Relaxed surfaces of NbCa4Li3Si4 (P-43m)

Miller indices refer to the conventional cell with roughly a = 6.6 Å. A slab's termination, or an adsorbate's site, needn't be the most stable one. Unless it was free, the lattice is the bulk crystal's, which may come from another functional.

A (111) slab (12 Ca, 9 Li, 3 Nb and 12 Si atoms), relaxed in r2SCAN with the first 12 atoms held:
36
Lattice="9.3265 0 0 4.6633 8.077 0 0 0 24.5388" pbc="T T F"
Li 2.332 1.346 11.318
Li 6.995 1.346 11.318
Li 4.663 5.385 11.318
Ca 9.327 5.385 11.318
Si 4.663 2.692 11.977
Si 9.327 2.416 12.367
Si 6.756 6.869 12.367
Si 11.897 6.869 12.367
Nb 0 0 13.221
Ca 4.663 0 13.221
Ca 2.332 4.039 13.221
Ca 6.995 4.039 13.221
Ca 0 0 7.194
Li 7.004 4.043 7.607
Li 11.65 4.043 7.607
Li 9.327 8.067 7.607
Si 2.584 1.492 8.446
Si 6.742 1.492 8.446
Si 4.663 5.093 8.446
Si 9.327 5.385 8.362
Nb 4.663 2.692 9.347
Ca 9.327 2.64 9.414
Ca 6.95 6.757 9.414
Ca 11.703 6.757 9.414
Li 9.327 2.583 15.037
Li 6.9 6.785 15.037
Li 11.753 6.785 15.037
Ca 4.663 2.692 15.185
Si 0 0 15.751
Nb 9.327 5.385 16.18
Si 7.154 4.13 16.251
Si 11.499 4.13 16.251
Si 9.327 7.893 16.251
Ca 2.173 1.254 17.126
Ca 7.154 1.254 17.126
Ca 4.663 5.568 17.126

A (110) slab (12 Ca, 9 Li, 3 Nb and 12 Si atoms), relaxed in r2SCAN with the first 18 atoms held:
36
Lattice="6.5948 0 0 0 9.3265 0 0 0 29.0098" pbc="T T F"
Si 1.48 4.663 11.934
Li 0 2.332 12.173
Ca 3.297 2.332 12.173
Li 0 6.995 12.173
Ca 3.297 6.995 12.173
Si 1.48 0 12.412
Nb 0 0 14.505
Li 3.297 0 14.505
Si 5.115 2.093 14.505
Ca 0 4.663 14.505
Ca 3.297 4.663 14.505
Si 5.115 7.234 14.505
Si 1.48 0 16.597
Li 0 2.332 16.837
Ca 3.297 2.332 16.837
Li 0 6.995 16.837
Ca 3.297 6.995 16.837
Si 1.48 4.663 17.076
Ca 4.582 4.332 7.486
Si 1.487 4.01 8.066
Li 1.001 6.533 8.253
Ca 3.378 0.099 9.195
Si 5.194 6.782 9.532
Si 4.962 2.526 9.799
Nb 6.558 4.481 9.924
Ca 6.525 0.127 10.012
Li 3.15 4.665 9.996
Ca 6.525 0.127 18.998
Li 3.15 4.665 19.014
Nb 6.558 4.481 19.086
Si 4.962 2.526 19.211
Si 5.194 6.782 19.478
Ca 3.378 0.099 19.815
Li 1.001 6.533 20.757
Si 1.487 4.01 20.944
Ca 4.582 4.332 21.524

A (221) slab (20 Ca, 15 Li, 5 Nb and 20 Si atoms), relaxed in r2SCAN with the first 20 atoms held:
60
Lattice="9.3265 0 0 4.6633 13.9898 0 0 0 26.0114" pbc="T T F"
Si 4.663 5.361 11.075
Si 9.327 5.201 11.526
Li 0 0 11.907
Ca 4.663 0 11.907
Ca 2.332 6.995 11.907
Ca 6.995 6.995 11.907
Si 2.093 1.714 12.512
Si 7.234 1.714 12.512
Ca 4.663 3.109 13.006
Nb 9.327 3.109 13.006
Li 6.995 10.104 13.006
Li 11.658 10.104 13.006
Si 4.663 11.578 13.274
Si 9.327 11.419 13.724
Ca 4.663 6.218 14.105
Li 9.327 6.218 14.105
Ca 6.995 13.213 14.105
Ca 11.658 13.213 14.105
Si 7.234 7.931 14.711
Si 11.419 7.931 14.711
Ca 9.327 1.052 7.128
Li 4.663 1.243 7.377
Si 2.583 2.977 8.017
Si 6.744 2.977 8.017
Li 6.984 11.653 8.726
Li 11.67 11.653 8.726
Ca 9.327 4.071 8.856
Si 9.327 13.213 9.084
Si 4.663 12.846 9.207
Nb 4.663 3.429 9.276
Ca 9.327 7.964 9.419
Li 4.663 7.86 9.641
Ca 2.248 0.69 9.751
Ca 7.078 0.69 9.751
Si 6.773 9.46 10.242
Si 11.88 9.46 10.242
Nb 4.663 10.841 10.784
Ca 9.327 10.901 10.861
Li 2.295 3.887 10.973
Li 7.032 3.887 10.973
Li 2.202 2.433 15.108
Li 7.124 2.433 15.108
Nb 9.327 9.313 15.19
Ca 4.663 9.409 15.202
Si 9.327 3.862 15.411
Si 4.663 3.765 15.923
Nb 4.663 1.272 16.181
Li 9.327 12.297 16.255
Ca 2.192 5.482 16.416
Ca 7.135 5.482 16.416
Ca 4.663 12.538 16.397
Si 2.539 0.243 16.959
Si 6.788 0.243 16.959
Li 6.95 8.977 17.184
Li 11.703 8.977 17.184
Ca 9.327 1.806 17.431
Si 9.327 10.01 17.565
Si 4.663 10.221 18.048
Ca 7.119 11.676 18.651
Ca 11.534 11.676 18.651

A (210) slab (16 Ca, 12 Li, 4 Nb and 16 Si atoms), relaxed in r2SCAN with the first 18 atoms held:
48
Lattice="6.5948 0 0 0 14.7465 0 0 0 26.5148" pbc="T T F"
Si 1.48 11.136 11.48
Si 5.115 3.913 11.783
Nb 0 5.899 12.444
Li 3.297 5.899 12.444
Li 0 13.272 12.444
Ca 3.297 13.272 12.444
Si 5.115 7.884 13.106
Si 1.48 0.662 13.409
Li 0 2.949 13.919
Ca 3.297 2.949 13.919
Ca 0 10.323 13.919
Ca 3.297 10.323 13.919
Si 1.48 5.237 14.43
Si 5.115 12.761 14.732
Nb 0 0 15.394
Li 3.297 0 15.394
Li 0 7.373 15.394
Ca 3.297 7.373 15.394
Ca 3.197 14.561 7.739
Si 1.259 12.333 7.776
Ca 1.471 9.396 8.255
Li 0.124 14.574 8.334
Si 1.513 2.076 8.652
Si 5.015 9.743 8.998
Ca 3.149 4.279 9.095
Li 3.242 11.785 9.525
Ca 5.296 6.872 9.631
Nb 6.392 11.78 9.641
Li 0.321 4.109 9.9
Si 4.937 13.817 10.082
Si 1.488 6.534 10.371
Ca 3.242 1.449 10.863
Ca 6.53 1.347 11.026
Ca 3.172 8.829 11.113
Li 0.004 8.967 11.163
Si 5.202 2.036 16.275
Si 1.452 9.45 16.271
Li 6.591 11.768 16.719
Ca 0.005 4.65 16.753
Ca 3.085 11.716 16.978
Si 1.467 14.075 17.259
Ca 3.472 4.207 17.493
Li 0.902 1.71 17.599
Si 4.989 6.851 17.71
Nb 6.373 8.894 18.027
Ca 5.024 14.158 18.115
Li 3.386 8.818 18.348
Si 5.187 10.851 18.691
